Relaxed structures: P-3m1 Tm2O2S(0001) on Cmcm Ta3N5(001)

5 cells of Tm2O2S(0001) on 3 of Ta3N5(001), with [11-20] along [100]; the film is strained by +4.5% and −4.3% in the plane and +0.2% along its normal. The learned potential PET-MAD placed the film on the substrate, for up to three pairs of terminations. DFT then relaxed up to 6 Å on each side of the interface, with the rest of the substrate held and the rest of the film rigid, and the same atoms of each slab alone.

The interface (75 N, 30 O, 15 S, 45 Ta and 30 Tm atoms), relaxed in r2SCAN+rVV10:
195
Lattice="3.874 0 0 -1.937 15.3606 0 0 0 57.6" pbc="T T F"
N 1.934 2.02 6.524
N -0.003 7.14 6.524
N 1.934 12.26 6.524
Ta -0.003 1.461 6.79
Ta 1.934 6.581 6.79
Ta -0.003 11.702 6.79
N 1.935 4.817 7.246
N -0.002 9.937 7.246
N 1.935 15.057 7.246
Ta 1.936 3.241 8.349
Ta -0.001 8.361 8.349
Ta 1.936 13.481 8.349
N -0.001 2.507 8.459
N 1.936 7.627 8.459
N -0.001 12.748 8.459
N 1.939 4.658 9.857
N 0.002 9.778 9.857
N 1.939 14.898 9.857
N 1.937 1.987 10.261
N -0.001 7.107 10.261
N 1.936 12.227 10.261
Ta 0.002 1.381 10.458
Ta 1.94 6.501 10.458
Ta 0.002 11.621 10.458
Ta 1.937 3.752 11.671
Ta 0 8.872 11.671
Ta 1.937 13.992 11.671
N 0 3.158 11.811
N 1.937 8.278 11.811
N 0 13.398 11.811
N 0 0.482 12.278
N 1.937 5.602 12.278
N 0 10.722 12.278
Ta 0 2.016 13.622
N 1.937 2.694 13.622
Ta 1.937 7.136 13.622
N 0 7.814 13.622
Ta 0 12.257 13.622
N 1.937 12.934 13.622
N 0 0.482 14.966
N 1.937 5.602 14.966
N 0 10.722 14.966
N 0 3.158 15.434
N 1.937 8.278 15.434
N 0 13.398 15.434
Ta 1.937 3.752 15.574
Ta 0 8.872 15.574
Ta 1.937 13.992 15.574
Ta 0 1.369 16.807
Ta 1.937 6.489 16.807
Ta 0 11.609 16.807
N 1.937 1.963 16.947
N 0 7.083 16.947
N 1.937 12.203 16.947
N 1.937 4.639 17.414
N 0 9.759 17.414
N 1.937 14.879 17.414
N 0 2.426 18.758
Ta 1.937 3.104 18.758
N 1.937 7.547 18.758
Ta 0 8.224 18.758
N 0 12.667 18.758
Ta 1.937 13.344 18.758
N 1.937 4.639 20.102
N 0 9.759 20.102
N 1.937 14.879 20.102
N 1.937 1.963 20.57
N 0 7.083 20.57
N 1.937 12.203 20.57
Ta 0 1.369 20.71
Ta 1.937 6.489 20.71
Ta 0 11.609 20.71
Ta 1.937 3.752 21.943
Ta 0 8.872 21.943
Ta 1.937 13.992 21.943
N 0 3.158 22.083
N 1.937 8.278 22.083
N 0 13.398 22.083
N 0 0.482 22.55
N 1.937 5.602 22.55
N 0 10.722 22.55
Ta 0 2.016 23.894
N 1.937 2.694 23.894
Ta 1.937 7.136 23.894
N 0 7.814 23.894
Ta 0 12.257 23.894
N 1.937 12.934 23.894
N 0 0.482 25.238
N 1.937 5.602 25.238
N 0 10.722 25.238
N 0 3.158 25.706
N 1.937 8.278 25.706
N 0 13.398 25.706
Ta 1.937 3.752 25.846
Ta 0 8.872 25.846
Ta 1.937 13.992 25.846
Ta 1.947 6.49 27.027
Ta -0.037 1.392 27.077
Ta 0.035 11.657 27.066
N 1.87 1.981 27.229
N 0.024 7.084 27.193
N 1.981 12.219 27.252
N 1.813 4.663 27.656
N 0.038 9.781 27.685
N 1.99 14.888 27.707
N -0.191 2.502 29.017
N 2.02 7.587 28.963
Ta 0.084 8.277 29.006
Ta 1.783 3.269 29.142
N 0.105 12.709 29.057
Ta 1.998 13.471 29.178
N 2.154 4.697 30.375
N 0.141 9.64 30.439
N 1.614 14.87 30.508
Ta 3.57 1.355 30.723
Ta 2.039 6.519 30.67
Ta 0.189 11.473 30.736
N 0.126 7.034 30.769
N 1.602 1.974 30.888
N 2.141 12.048 30.891
O 2.214 7.496 32.537
Tm 0.29 8.656 32.569
O 3.333 1.523 32.736
O 0.449 10.98 32.695
O 0.96 4.635 32.985
O -0.92 13.841 32.967
Tm 1.305 2.571 33.249
Tm -1.408 11.83 33.442
Tm 1.032 14.768 33.357
Tm 2.879 5.535 33.622
S -1.119 9.667 35.019
S 1.016 0.541 35.176
S 2.921 3.511 35.235
S 0.847 6.698 35.208
S 0.839 12.83 35.261
Tm 2.855 1.529 37.047
Tm 0.904 4.619 37.04
Tm 2.819 7.699 37.007
Tm 0.884 10.734 36.989
Tm -1.04 13.828 37.042
O 0.917 2.506 37.605
O 2.829 5.582 37.586
O 0.88 8.659 37.586
O -1.048 11.698 37.571
O 0.91 14.791 37.603
O 2.834 1.602 39.251
O 0.897 4.674 39.251
O 2.834 7.746 39.251
O 0.897 10.818 39.251
O -1.04 13.891 39.251
Tm 0.898 2.56 39.818
Tm 2.835 5.632 39.818
Tm 0.898 8.704 39.818
Tm -1.039 11.777 39.818
Tm 0.898 14.849 39.818
S 0.897 0.519 41.659
S 2.834 3.591 41.659
S 0.897 6.663 41.659
S -1.04 9.735 41.659
S 0.897 12.807 41.659
Tm 2.836 1.55 43.5
Tm 0.898 4.622 43.5
Tm 2.835 7.695 43.5
Tm 0.898 10.767 43.5
Tm -1.039 13.839 43.5
O 0.898 2.508 44.068
O 2.835 5.58 44.068
O 0.898 8.652 44.068
O -1.039 11.725 44.068
O 0.898 14.797 44.068
O 2.834 1.602 45.736
O 0.897 4.674 45.736
O 2.834 7.746 45.736
O 0.897 10.818 45.736
O -1.04 13.891 45.736
Tm 0.895 2.559 46.355
Tm 2.832 5.631 46.355
Tm 0.895 8.704 46.355
Tm -1.042 11.776 46.355
Tm 0.895 14.848 46.355
S 0.897 0.514 48.248
S 2.834 3.586 48.248
S 0.897 6.658 48.248
S -1.04 9.731 48.248
S 0.897 12.803 48.248
Tm 2.836 1.549 50.149
Tm 0.899 4.621 50.149
Tm 2.836 7.693 50.149
Tm 0.899 10.765 50.149
Tm -1.038 13.837 50.149
O 0.9 2.524 50.769
O 2.837 5.596 50.769
O 0.9 8.668 50.769
O -1.037 11.74 50.769
O 0.9 14.812 50.769

The strained slab of P-3m1 Tm2O2S(0001) alone (30 O, 15 S and 30 Tm atoms), relaxed in r2SCAN+rVV10:
75
Lattice="3.874 0 0 -1.937 15.3606 0 0 0 32" pbc="T T F"
O 2.837 1.544 7.103
O 0.9 4.616 7.103
O 2.837 7.688 7.103
O 0.9 10.761 7.103
O -1.037 13.833 7.103
Tm 0.9 2.532 7.689
Tm 2.837 5.604 7.689
Tm 0.9 8.676 7.689
Tm -1.037 11.748 7.689
Tm 0.9 14.82 7.689
S 0.9 0.491 9.534
S 2.837 3.564 9.534
S 0.9 6.636 9.534
S -1.037 9.708 9.534
S 0.9 12.78 9.534
Tm 2.837 1.526 11.382
Tm 0.9 4.598 11.382
Tm 2.837 7.67 11.382
Tm 0.9 10.742 11.382
Tm -1.037 13.814 11.382
O 0.9 2.491 11.947
O 2.837 5.563 11.947
O 0.9 8.635 11.947
O -1.037 11.707 11.947
O 0.9 14.779 11.947
O 2.837 1.589 13.616
O 0.9 4.661 13.616
O 2.837 7.733 13.616
O 0.9 10.805 13.616
O -1.037 13.877 13.616
Tm 0.901 2.547 14.182
Tm 2.838 5.619 14.182
Tm 0.901 8.691 14.182
Tm -1.037 11.763 14.182
Tm 0.901 14.835 14.182
S 0.9 0.505 16.024
S 2.837 3.577 16.024
S 0.9 6.649 16.024
S -1.037 9.722 16.024
S 0.9 12.794 16.024
Tm 2.838 1.537 17.865
Tm 0.901 4.609 17.865
Tm 2.838 7.681 17.865
Tm 0.901 10.753 17.865
Tm -1.036 13.825 17.865
O 0.901 2.495 18.432
O 2.838 5.567 18.432
O 0.901 8.639 18.432
O -1.036 11.711 18.432
O 0.901 14.783 18.432
O 2.837 1.589 20.1
O 0.9 4.661 20.1
O 2.837 7.733 20.1
O 0.9 10.805 20.1
O -1.037 13.877 20.1
Tm 0.898 2.546 20.72
Tm 2.835 5.618 20.72
Tm 0.898 8.69 20.72
Tm -1.039 11.762 20.72
Tm 0.898 14.834 20.72
S 0.9 0.501 22.613
S 2.837 3.573 22.613
S 0.9 6.645 22.613
S -1.037 9.717 22.613
S 0.9 12.789 22.613
Tm 2.838 1.535 24.513
Tm 0.901 4.608 24.513
Tm 2.838 7.68 24.513
Tm 0.901 10.752 24.513
Tm -1.036 13.824 24.513
O 0.903 2.511 25.134
O 2.84 5.583 25.134
O 0.903 8.655 25.134
O -1.035 11.727 25.134
O 0.903 14.799 25.134
